Relaxed point defects in Ag2HgSiTe4 (I-42m)

Each is one defect in a periodic cell, named by the atoms that it adds and removes. Nearby atoms may have rearranged, and its site needn't be the most stable one. Unless it was free, the lattice is the bulk crystal's, which may come from another functional.

Au in place of one Ag atom (Ag31AuHg16Si16Te64), relaxed in r2SCAN+rVV10:
128
Lattice="12.555 12.555 0 -12.555 12.555 0 0 12.555 12.5802" pbc="T T T"
Hg 0 6.264 0.001
Si -3.137 9.415 0.001
Si 3.138 9.416 0.001
Hg 12.538 12.554 0.007
Si -9.428 15.683 0.02
Si -3.14 15.69 0.001
Si 3.138 15.69 0.001
Si 9.432 15.691 0.021
Si -3.141 21.967 0.001
Te -1.708 7.988 1.535
Te 4.573 7.989 1.532
Te -4.569 10.838 1.534
Te 1.709 10.842 1.533
Te 7.993 10.847 1.535
Te -7.992 14.257 1.546
Te -1.709 14.266 1.537
Te 4.57 14.267 1.537
Te -4.572 17.112 1.534
Te 1.708 17.116 1.534
Te 7.992 17.116 1.543
Te -1.715 20.536 1.534
Te 4.57 20.538 1.535
Te 1.7 23.377 1.533
Te 1.696 4.558 1.567
Te 10.881 14.288 1.577
Ag -3.137 6.294 3.142
Ag 0.008 9.427 3.149
Ag -3.135 12.56 3.139
Ag 3.143 12.564 3.139
Ag 9.429 12.574 3.138
Ag -9.396 18.843 3.144
Ag -3.14 18.833 3.14
Ag 3.14 18.838 3.14
Ag -6.267 21.983 3.149
Ag 3.129 25.098 3.134
Ag -6.274 9.428 3.152
Au -12.536 15.735 3.17
Ag -6.27 15.695 3.151
Ag 0.008 15.702 3.153
Ag 6.284 15.707 3.153
Ag 0 21.966 3.157
Te 1.431 7.691 4.743
Te 7.703 13.97 4.747
Te 11.129 17.388 4.733
Te -4.849 20.247 4.75
Te 1.417 26.542 4.713
Te -1.425 11.124 4.755
Te 4.852 11.125 4.755
Te -4.849 13.965 4.75
Te 1.428 13.968 4.751
Te -7.697 17.397 4.757
Te -1.427 17.4 4.757
Te 4.849 17.403 4.758
Te 1.428 20.241 4.754
Te 7.702 20.249 4.754
Te -1.427 23.679 4.751
Te 4.844 23.679 4.759
Hg -3.14 9.414 6.284
Hg 3.135 9.414 6.282
Si -0.001 12.552 6.294
Hg -9.421 15.678 6.271
Hg -3.144 15.688 6.281
Hg 3.134 15.691 6.283
Hg 9.408 15.697 6.273
Si -12.547 18.818 6.279
Si -6.275 18.828 6.295
Si -0.002 18.826 6.297
Si 6.272 18.831 6.297
Hg -3.141 21.969 6.282
Hg 3.132 21.965 6.286
Si -6.279 25.11 6.294
Si -0.006 25.121 6.277
Si 6.278 25.103 6.294
Te 1.429 11.125 7.83
Te -1.431 13.976 7.827
Te 4.846 13.978 7.831
Te -4.845 17.401 7.83
Te 1.429 17.4 7.831
Te 7.703 17.404 7.828
Te 11.128 20.242 7.811
Te -7.706 20.254 7.826
Te -1.43 20.254 7.83
Te 4.841 20.253 7.833
Te -4.847 23.684 7.827
Te 1.428 23.693 7.812
Te 7.709 23.679 7.83
Te -1.435 26.541 7.813
Te 4.85 26.529 7.825
Te 1.434 29.949 7.815
Ag -0.004 9.415 9.423
Ag -3.132 12.563 9.446
Ag -6.265 15.691 9.436
Ag 0.004 15.695 9.436
Ag 6.271 15.708 9.438
Ag -9.406 18.832 9.436
Ag -3.128 18.835 9.447
Ag 9.426 18.841 9.436
Ag -6.272 21.978 9.43
Ag 0.01 21.984 9.425
Ag 6.279 21.977 9.43
Ag -9.413 25.121 9.449
Ag -3.13 25.126 9.438
Ag 3.143 25.118 9.438
Ag 0.003 28.254 9.422
Ag 3.142 18.838 9.451
Te -1.705 17.106 11.048
Te -4.562 20.54 11.045
Te 1.71 20.542 11.049
Te 7.991 20.539 11.041
Te -7.99 23.383 11.04
Te -1.711 23.388 11.034
Te 4.564 23.388 11.035
Te 10.845 23.383 11.04
Te -4.569 26.819 11.045
Te 1.712 26.819 11.043
Te -1.712 29.66 11.034
Te 4.571 29.659 11.039
Te 1.711 33.088 11.037
Te 1.705 14.259 11.059
Te 4.553 17.105 11.056
Te 8.003 26.815 11.065
Hg -6.277 18.825 12.572
Hg 6.275 18.827 12.567
Hg -6.285 25.108 12.573
Hg -0.005 25.109 12.569
Hg 6.27 25.105 12.571
Hg -0.007 31.381 12.568
Si 3.137 34.515 12.578
